Relaxed crystal structures

Hf36CSe18 (P3m1), no spin, relaxed in r2SCAN:
{"group": "P3m1", "cell": {"a": 10.385, "c": 12.216}, "sites": [["C", "1a", 0, 0, 0.5682], ["Hf", "1a", 0, 0, 0.0945], ["Hf", "1b", "1/3", "2/3", 0.0947], ["Hf", "1c", "2/3", "1/3", 0.0941], ["Hf", "6e", 0.3337, 0.0003, 0.094], ["Hf", "1a", 0, 0, 0.3997], ["Hf", "1b", "1/3", "2/3", 0.4059], ["Hf", "1c", "2/3", "1/3", 0.4056], ["Hf", "6e", 0.3344, 0.0012, 0.4046], ["Hf", "3d", 0.1133, 0.8867, 0.5959], ["Hf", "3d", 0.4442, 0.5558, 0.5943], ["Hf", "3d", 0.7783, 0.2217, 0.5931], ["Hf", "3d", 0.1113, 0.8887, 0.9061], ["Hf", "3d", 0.4446, 0.5554, 0.9073], ["Hf", "3d", 0.7771, 0.2229, 0.9065], ["Se", "3d", 0.2222, 0.7778, 0.2498], ["Se", "3d", 0.5558, 0.4442, 0.2491], ["Se", "3d", 0.8875, 0.1125, 0.2479], ["Se", "3d", 0.2238, 0.7762, 0.7536], ["Se", "3d", 0.5554, 0.4446, 0.7496], ["Se", "3d", 0.8864, 0.1136, 0.756]]}
